Relaxed surfaces of CuCr5S8 (I-4m2)

Miller indices refer to the conventional cell with roughly a = 7.0 Å, c = 10.2 Å. A slab's termination, or an adsorbate's site, needn't be the most stable one. Unless it was free, the lattice is the bulk crystal's, which may come from another functional.

A (110) slab (15 Cr, 3 Cu and 24 S atoms, net moment 45 μB), relaxed in r2SCAN with the first 14 atoms held:
42
Lattice="7.0589 0 0 -0.1405 7.0575 0 0 0 27.9371" pbc="T T F"
Cu 3.459 3.529 12.081
S 0.013 1.622 13.249
S 6.905 5.436 13.249
Cr 5.253 0.007 13.341
Cr 1.665 7.051 13.341
S 3.516 1.649 13.384
S 3.402 5.408 13.384
Cr -0.07 3.529 14.552
S 5.179 0.02 15.721
S 1.74 7.038 15.721
Cr 3.502 1.724 15.764
Cr 3.416 5.334 15.764
S 1.838 3.483 15.856
S 5.08 3.574 15.856
S 3.445 1.952 8.317
S 7.001 2.031 8.276
S -0.083 5.026 8.276
S 3.473 5.105 8.317
Cr 1.738 3.541 8.573
Cr 5.18 3.517 8.573
Cu 0 0 8.908
Cr 3.529 0 9.477
S 1.635 0.033 10.856
Cr 7.021 1.831 10.862
S 5.342 3.505 10.854
S 1.576 3.552 10.854
Cr -0.103 5.226 10.862
S 5.284 7.024 10.856
Cu 0 0 16.969
S 3.457 1.87 18.206
S 7.002 1.896 18.22
S -0.084 5.162 18.22
S 3.462 5.187 18.206
Cr 1.669 3.533 18.28
Cr 5.249 3.524 18.28
Cr 3.529 0 19.607
Cr 7.009 1.795 20.488
Cr -0.09 5.263 20.488
S 1.579 0.051 20.748
S 1.521 3.546 20.653
S 5.397 3.511 20.653
S 5.34 7.007 20.748

A (001) slab (15 Cr, 3 Cu and 24 S atoms, net moment 45 μB), relaxed in r2SCAN with the first 14 atoms held:
42
Lattice="6.9883 0 0 0 6.9883 0 0 0 28.2767" pbc="T T F"
Cu 3.494 3.494 12.181
S 0 1.651 13.307
S 0 5.337 13.307
Cr 1.781 0 13.475
Cr 5.208 0 13.475
S 3.494 1.653 13.537
S 3.494 5.336 13.537
Cr 0 3.494 14.701
S 1.841 0 15.865
S 5.147 0 15.865
Cr 3.494 1.714 15.928
Cr 3.494 5.275 15.928
S 1.843 3.494 16.096
S 5.145 3.494 16.096
S 3.494 1.912 8.33
S 0 2.004 8.314
S 0 4.985 8.314
S 3.494 5.076 8.33
Cr 1.795 3.494 8.625
Cr 5.193 3.494 8.625
Cu 0 0 9.003
Cr 3.494 0 9.547
Cr 0 1.813 10.935
S 1.651 3.494 10.906
S 5.337 3.494 10.906
Cr 0 5.176 10.935
S 1.639 0 10.972
S 5.349 0 10.972
Cu 0 0 17.167
S 3.494 1.828 18.385
S 3.494 5.161 18.385
S 0 1.858 18.46
Cr 1.725 3.494 18.504
Cr 5.263 3.494 18.504
S 0 5.13 18.46
Cr 3.494 0 19.832
Cr 0 1.78 20.728
Cr 0 5.208 20.728
S 1.602 3.494 20.885
S 5.387 3.494 20.885
S 1.577 0 21.017
S 5.411 0 21.017

A (211) slab (20 Cr, 4 Cu and 32 S atoms, net moment 60 μB), relaxed in r2SCAN with the first 20 atoms held:
56
Lattice="7.0589 0 0 -3.3187 11.6828 0 0 0 26.9295" pbc="T T F"
Cr 3.557 1.029 11.583
S 5.221 2.663 12.245
S 1.979 2.745 12.283
S 0.198 8.649 12.314
S 3.753 8.617 12.447
Cu 0.141 6.395 12.699
Cr 1.935 10.119 13.047
Cr 3.643 4.301 13.11
Cr -1.513 10.131 13.053
Cr 0.07 2.153 13.445
S 0.224 11.638 13.709
S 3.727 11.556 13.819
S 5.319 5.827 13.87
S 2.021 5.862 13.887
Cr 3.697 7.425 14.568
S -1.698 9.058 15.23
S 3.657 3.361 15.299
S 2.119 9.14 15.268
S 0.154 3.329 15.432
Cu 3.6 1.107 15.684
Cr 0.032 3.454 7.446
S 1.722 4.804 7.887
S 5.429 4.834 7.9
Cr 0.07 6.292 8.8
S 1.716 7.909 9.245
S 0.043 2.23 9.321
S -1.452 8.033 9.304
S 3.578 2.214 9.483
Cu 0.008 0.181 10.144
Cr 1.843 3.72 10.09
Cr 5.322 3.722 10.09
Cr 0.193 9.45 10.188
Cr 3.658 7.497 10.388
S 0.064 5.191 10.792
S 1.826 11.085 10.846
S 3.577 5.198 10.85
S -1.384 11.116 10.864
Cr 1.867 4.862 16.083
Cr 5.463 4.854 16.07
Cr 3.791 10.731 16.104
Cr 0.205 8.601 16.56
S 3.676 6.285 16.656
S 0.117 6.351 16.746
S 1.718 0.658 16.825
S 5.496 0.693 16.849
Cr 0.115 2.319 17.631
Cr 3.674 2.551 17.814
Cu 3.763 7.96 17.904
S 1.849 3.843 18.24
S 5.473 3.866 18.247
S 0.342 9.856 18.487
S 3.839 9.973 18.47
Cr -1.406 11.466 18.925
Cr 2.038 11.466 18.947
S 0.116 1.134 19.7
S 3.632 1.207 19.689
